Relaxed crystal structures

Cu6TaO8Cl (Fm-3m), relaxed in r2SCAN+U+rVV10:
{"group": "Fm-3m", "cell": {"a": 9.098}, "sites": [["Cu", "24d", 0, 0.25, 0.25], ["Ta", "4a", 0, 0, 0], ["O", "32f", 0.135, 0.135, 0.135], ["Cl", "4b", 0.5, 0.5, 0.5]]}

CuTaO3 (R-3), relaxed in r2SCAN+U+rVV10:
{"group": "R-3", "cell": {"a": 5.276, "c": 14.356}, "sites": [["Cu", "6c", 0, 0, 0.3741], ["Ta", "6c", 0, 0, 0.1515], ["O", "18f", 0.3206, 0.0332, 0.2426]]}

CuTaO3 (C2/m), relaxed in r2SCAN+U+rVV10:
{"group": "C2/m", "cell": {"a": 5.395, "b": 9.035, "c": 5.558, "beta": 115.01}, "sites": [["Cu", "4i", 0.2086, 0, 0.3898], ["Ta", "4g", 0, 0.3284, 0], ["O", "4i", 0.2916, 0, 0.7742], ["O", "8j", 0.2264, 0.3193, 0.7937]]}

Cu5O4Cl (P21/m), relaxed in r2SCAN+U+rVV10:
{"group": "P2_1/m", "cell": {"a": 5.862, "b": 5.824, "c": 7.431, "beta": 95.29}, "sites": [["Cu", "2a", 0, 0, 0], ["Cu", "2e", 0.1349, 0.25, 0.6702], ["Cu", "2e", 0.864, 0.25, 0.3295], ["Cu", "4f", 0.3653, 0.0196, 0.3303], ["O", "4f", 0.05, 0.5028, 0.2502], ["O", "4f", 0.3184, 0.0027, 0.587], ["Cl", "2e", 0.4501, 0.25, 0.0822]]}

Cu3Ta2O8 (P-1), relaxed in r2SCAN+U+rVV10:
{"group": "P-1", "cell": {"a": 5.18, "b": 5.458, "c": 5.971, "alpha": 73.33, "beta": 83.49, "gamma": 65.88}, "sites": [["Cu", "1a", 0, 0, 0], ["Cu", "2i", 0.4606, 0.075, 0.2355], ["Ta", "2i", 0.2242, 0.535, 0.651], ["O", "2i", 0.2381, 0.2037, 0.9018], ["O", "2i", 0.7361, 0.2564, 0.1685], ["O", "2i", 0.1738, 0.3107, 0.4069], ["O", "2i", 0.3598, 0.7383, 0.3649]]}

Cu3Ta2O8 (P-1), relaxed in PBEsol:
{"group": "P-1", "cell": {"a": 5.195, "b": 5.414, "c": 6.002, "alpha": 74.35, "beta": 82.63, "gamma": 66.74}, "sites": [["Cu", "1a", 0, 0, 0], ["Cu", "2i", 0.4597, 0.0712, 0.2417], ["Ta", "2i", 0.2237, 0.5317, 0.6516], ["O", "2i", 0.2388, 0.2016, 0.901], ["O", "2i", 0.736, 0.2539, 0.1675], ["O", "2i", 0.1707, 0.3177, 0.4015], ["O", "2i", 0.3665, 0.7365, 0.3712]]}

Cu5TaO6 (C2/m), relaxed in r2SCAN+U+rVV10:
{"group": "C2/m", "cell": {"a": 5.543, "b": 8.794, "c": 6.106, "beta": 108.52}, "sites": [["Ta", "2a", 0, 0, 0], ["Cu", "4g", 0, 0.3364, 0], ["Cu", "4h", 0, 0.183, 0.5], ["Cu", "2d", 0, 0.5, 0.5], ["O", "8j", 0.9419, 0.1663, 0.1909], ["O", "4i", 0.3858, 0, 0.1726]]}

Cu2TaO4 (P-1), relaxed in r2SCAN+U+rVV10:
{"group": "P-1", "cell": {"a": 5.198, "b": 5.554, "c": 6.122, "alpha": 78.2, "beta": 89.25, "gamma": 66.04}, "sites": [["Cu", "2i", 0.8935, 0.247, -0.0699], ["Cu", "2i", 0.445, 0.0504, 0.2469], ["Ta", "2i", 0.7664, 0.4565, 0.3549], ["O", "2i", 0.7341, 0.7655, 0.1236], ["O", "2i", 0.6781, 0.2536, 0.1882], ["O", "2i", 0.17, 0.3, 0.4109], ["O", "2i", 0.3441, 0.7275, 0.3639]]}

CuTaO3 (R-3c), relaxed in r2SCAN+U+rVV10:
{"group": "R-3c", "cell": {"a": 5.222, "c": 13.946}, "sites": [["Cu", "6a", 0, 0, 0.25], ["Ta", "6b", 0, 0, 0], ["O", "18e", 0.3891, 0, 0.25]]}

CuTaO3 (C2/m), relaxed in r2SCAN+U+rVV10:
{"group": "C2/m", "cell": {"a": 9.378, "b": 8.507, "c": 6.919, "beta": 83.92}, "sites": [["Cu", "8j", 0.369, 0.164, 0.5977], ["Ta", "4g", 0, 0.1913, 0], ["Ta", "4i", 0.2343, 0, 0.215], ["O", "4i", 0.136, 0, 0.9532], ["O", "8j", 0.0792, 0.1668, 0.2568], ["O", "8j", 0.363, 0.1631, 0.1099], ["O", "4i", 0.2929, 0, 0.4681]]}

Cu5TaO6 (C2/c), relaxed in r2SCAN+U+rVV10:
{"group": "C2/c", "cell": {"a": 8.804, "b": 5.549, "c": 11.956, "beta": 103.55}, "sites": [["Ta", "4c", 0.25, 0.25, 0], ["Cu", "8f", 0.584, 0.2516, -0.0012], ["Cu", "4e", 0, 0.6211, 0.25], ["Cu", "8f", 0.1627, 0.102, 0.2578], ["O", "8f", 0.4475, 0.1251, 0.0937], ["O", "8f", 0.1191, 0.1288, 0.1001], ["O", "8f", 0.2786, 0.5771, 0.0824]]}

Cu2TaO4Cl (P-1), relaxed in r2SCAN+U+rVV10:
{"group": "P-1", "cell": {"a": 5.179, "b": 5.582, "c": 8.289, "alpha": 82.73, "beta": 102.67, "gamma": 64.48}, "sites": [["Cu", "2i", 0.8075, -0.021, 0.1375], ["Cu", "2i", 0.3731, 0.0531, 0.315], ["Ta", "2i", 0.7197, 0.4575, 0.3884], ["O", "2i", 0.6179, 0.779, 0.2116], ["O", "2i", 0.6195, 0.2319, 0.2697], ["O", "2i", 0.1454, 0.3033, 0.4349], ["O", "2i", 0.301, 0.731, 0.3962], ["Cl", "2i", -0.0588, 0.2768, 0.0272]]}
